Relaxed surfaces of OsPtZr2Sb2 (P-4m2)

Miller indices refer to the conventional cell with roughly a = 4.5 Å, c = 6.3 Å. A slab's termination, or an adsorbate's site, needn't be the most stable one. Unless it was free, the lattice is the bulk crystal's, which may come from another functional.

A (001) slab (4 Os, 4 Pt, 8 Sb and 8 Zr atoms), relaxed in PBEsol with the first 10 atoms held:
24
Lattice="4.4618 0 0 0 8.9236 0 0 0 27.6662" pbc="T T F"
Zr 2.231 0 12.249
Sb 0 2.231 12.19
Zr 2.231 4.462 12.249
Sb 0 6.693 12.19
Pt 2.231 2.231 13.833
Pt 2.231 6.693 13.833
Zr 0 2.231 15.417
Zr 0 6.693 15.417
Sb 2.231 0 15.476
Sb 2.231 4.462 15.476
Pt 2.231 2.231 7.836
Sb 2.231 4.602 9.062
Zr 0 6.693 9.115
Sb 2.231 8.783 9.062
Zr 0 2.231 9.172
Os 0 4.492 10.696
Os 0 8.894 10.696
Os 0 4.467 16.978
Os 0 8.919 16.978
Zr 2.231 0.139 18.543
Zr 2.231 4.323 18.543
Sb 0 6.693 18.537
Sb 0 2.231 18.598
Pt 2.231 6.693 19.83

A (001) slab (4 Os, 4 Pt, 8 Sb and 8 Zr atoms), relaxed in PBEsol:
24
Lattice="6.3099 0 0 0 6.3099 0 0 0 27.6662" pbc="T T F"
Pt 3.155 0 7.861
Zr 4.772 1.617 9.145
Sb 1.488 1.667 9.063
Sb 4.822 4.643 9.063
Zr 1.538 4.693 9.145
Os 0 0 10.695
Os 3.155 3.155 10.695
Zr 1.58 1.575 12.225
Sb 4.736 1.581 12.214
Sb 1.574 4.729 12.214
Zr 4.73 4.735 12.225
Pt 3.155 0 13.832
Pt 0 3.155 13.834
Zr 4.735 1.58 15.441
Zr 1.575 4.73 15.441
Sb 1.581 1.574 15.452
Sb 4.729 4.736 15.452
Os 0 0 16.972
Os 3.155 3.155 16.972
Zr 1.617 1.538 18.522
Zr 4.693 4.772 18.522
Sb 4.643 1.488 18.603
Sb 1.667 4.822 18.603
Pt 0 3.155 19.805

A (001) slab (2 Os, 2 Pt, 4 Sb and 4 Zr atoms), relaxed in PBEsol with the first 6 atoms held:
12
Lattice="4.4618 0 0 0 4.4618 0 0 0 26.0823" pbc="T T F"
Os 0 0 10.667
Sb 2.231 0 12.19
Zr 0 2.231 12.249
Pt 2.231 2.231 13.833
Zr 2.231 0 15.417
Sb 0 2.231 15.476
Pt 2.231 2.231 7.722
Zr 2.231 0 9.098
Sb 0 2.231 9.092
Os 0 0 16.971
Zr 0 2.231 18.509
Sb 2.231 0 18.612

A (100) slab (3 Os, 3 Pt, 6 Sb and 6 Zr atoms), relaxed in PBEsol with the first 6 atoms held:
18
Lattice="4.4618 0 0 0 6.3331 0 0 0 26.1545" pbc="T T F"
Sb 0 1.523 11.962
Pt 2.231 3.167 11.962
Zr 0 4.75 11.962
Os 0 0 14.193
Zr 2.231 1.583 14.193
Sb 2.231 4.81 14.193
Sb 0 1.565 7.39
Zr 0 4.855 7.563
Pt 2.231 3.268 7.651
Zr 2.231 1.612 9.688
Os 0 6.308 9.719
Sb 2.231 4.863 9.77
Sb 0 1.551 16.399
Pt 2.231 3.139 16.432
Zr 0 4.786 16.474
Os 0 6.286 18.482
Zr 2.231 1.487 18.593
Sb 2.231 4.675 18.865

A (101) slab (4 Os, 4 Pt, 8 Sb and 8 Zr atoms), relaxed in PBEsol with the first 12 atoms held:
24
Lattice="4.4618 0 0 0 7.747 0 0 0 27.8011" pbc="T T F"
Sb 0 5.138 11.147
Sb 2.231 1.362 11.217
Os 0 2.608 12.094
Pt 2.231 6.481 12.094
Zr 0 0.029 13.006
Zr 2.231 3.901 13.006
Sb 0 2.568 14.795
Sb 2.231 6.54 14.864
Os 0 0.038 15.741
Pt 2.231 3.911 15.741
Zr 2.231 1.332 16.653
Zr 0 5.206 16.654
Sb 2.231 3.948 7.699
Sb 0 7.727 7.665
Pt 2.231 1.31 8.497
Os 0 5.196 8.465
Zr 0 2.607 9.338
Zr 2.231 6.479 9.35
Sb 0 0.022 18.46
Sb 2.231 3.951 18.525
Os 0 5.21 19.339
Pt 2.231 1.347 19.453
Zr 0 2.657 20.191
Zr 2.231 6.471 20.207

A (112) slab (5 Os, 5 Pt, 10 Sb and 10 Zr atoms), relaxed in PBEsol:
30
Lattice="6.3099 0 0 0 8.94 0 0 0 24.0248" pbc="T T F"
Sb 4.831 8.914 7.332
Sb 4.798 4.527 7.437
Zr 1.574 4.514 7.627
Zr 1.627 8.915 7.615
Pt 3.146 2.232 7.687
Os 3.11 6.751 7.735
Zr 4.717 2.261 9.747
Zr 4.676 6.727 9.723
Pt 0.006 0.022 9.772
Sb 1.546 2.288 9.836
Os 0.037 4.476 9.782
Sb 1.513 6.689 9.79
Zr 1.574 0.032 12.013
Os 3.144 2.26 12.012
Zr 1.574 4.488 12.011
Sb 4.724 4.458 11.974
Pt 3.133 6.73 12.012
Sb 4.724 0.061 12.051
Os 0.037 0.043 14.243
Sb 1.546 2.231 14.189
Sb 1.513 6.771 14.235
Zr 4.717 2.258 14.278
Pt 0.006 4.497 14.253
Zr 4.676 6.732 14.302
Pt 3.146 2.287 16.337
Os 3.11 6.708 16.29
Zr 1.574 0.006 16.398
Zr 1.627 4.544 16.41
Sb 4.798 8.932 16.588
Sb 4.831 4.545 16.693

A (201) slab (5 Os, 5 Pt, 10 Sb and 10 Zr atoms), relaxed in PBEsol with the first 10 atoms held:
30
Lattice="4.4618 0 0 0 13.4291 0 0 0 25.5406" pbc="T T F"
Os 0 4.491 11.202
Zr 2.231 5.984 11.728
Sb 0 12.642 11.708
Pt 2.231 0.763 12.254
Zr 0 2.257 12.781
Sb 2.231 9.028 12.8
Os 0 10.464 13.306
Sb 0 5.186 13.812
Zr 2.231 11.957 13.832
Pt 2.231 6.736 14.359
Sb 0 0.871 7.698
Pt 2.231 2.334 8.265
Zr 0 3.864 8.675
Sb 2.231 10.574 8.735
Os 0 11.988 9.109
Sb 0 6.706 9.534
Zr 2.231 0.036 9.616
Pt 2.231 8.226 10.183
Zr 0 9.679 10.649
Sb 2.231 3.103 10.775
Sb 2.231 1.587 14.936
Zr 0 8.247 14.906
Os 0 2.991 15.371
Zr 2.231 4.497 15.941
Sb 0 11.218 15.891
Pt 2.231 12.736 16.501
Zr 0 0.784 16.893
Sb 2.231 7.314 17.189
Os 0 8.988 17.296
Zr 2.231 10.333 17.832

A (113) slab (12 Os, 12 Pt, 24 Sb and 24 Zr atoms), relaxed in PBEsol:
72
Lattice="6.3099 0 0 0 22.7765 0 0 0 25.527" pbc="T T F"
Pt 0.122 22.248 7.699
Sb 1.767 1.577 7.756
Sb 4.833 12.746 7.95
Zr 4.751 1.403 8.068
Zr 1.704 12.623 8.199
Os 6.27 3.581 8.564
Sb 1.661 5.774 8.584
Os 3.1 14.87 8.622
Sb 4.815 17.074 8.626
Zr 4.756 5.692 8.857
Zr 1.603 17.009 8.9
Pt 6.251 7.882 9.362
Pt 3.11 19.191 9.393
Sb 4.701 21.423 9.626
Sb 1.573 10.068 9.673
Zr 4.654 10.191 9.668
Zr 1.577 21.508 9.702
Os 3.184 0.902 10.124
Os 0.028 12.264 10.208
Zr 1.519 3.117 10.498
Sb 4.662 3.091 10.57
Sb 1.508 14.436 10.637
Zr 4.681 14.487 10.564
Pt 3.149 5.315 10.986
Pt 0.004 16.665 11.041
Zr 1.54 7.484 11.413
Zr 4.705 18.842 11.433
Sb 4.688 7.541 11.5
Sb 1.527 18.895 11.531
Os 3.156 9.664 11.893
Os 6.303 21.048 11.861
Zr 4.723 0.442 12.264
Sb 1.558 0.454 12.256
Zr 1.566 11.819 12.346
Sb 4.709 11.829 12.313
Pt 6.279 2.666 12.729
Pt 3.124 14.044 12.798
Sb 1.554 4.88 13.214
Zr 4.721 4.89 13.181
Zr 1.568 16.267 13.263
Sb 4.713 16.256 13.271
Os 0.001 7.046 13.634
Os 3.148 18.438 13.666
Sb 1.533 9.169 14.027
Sb 4.682 20.591 13.996
Zr 4.695 9.226 14.114
Zr 1.55 20.644 14.094
Pt 3.159 0.044 14.486
Pt 6.304 11.394 14.541
Sb 4.663 2.273 14.89
Zr 1.526 2.222 14.963
Sb 1.507 13.619 14.957
Zr 4.674 13.592 15.029
Os 3.183 4.446 15.319
Os 0.029 15.807 15.403
Zr 4.732 17.978 15.825
Zr 1.499 6.519 15.859
Sb 4.728 6.642 15.854
Sb 1.546 18.063 15.901
Pt 6.265 20.295 16.134
Pt 3.096 8.828 16.165
Zr 4.758 22.478 16.627
Zr 1.601 11.018 16.67
Os 6.255 1.839 16.905
Sb 4.816 10.936 16.943
Sb 1.66 22.413 16.901
Os 3.115 13.129 16.963
Zr 4.859 4.087 17.328
Zr 1.596 15.306 17.459
Sb 1.678 3.963 17.577
Sb 4.922 15.132 17.771
Pt 3.277 17.238 17.828
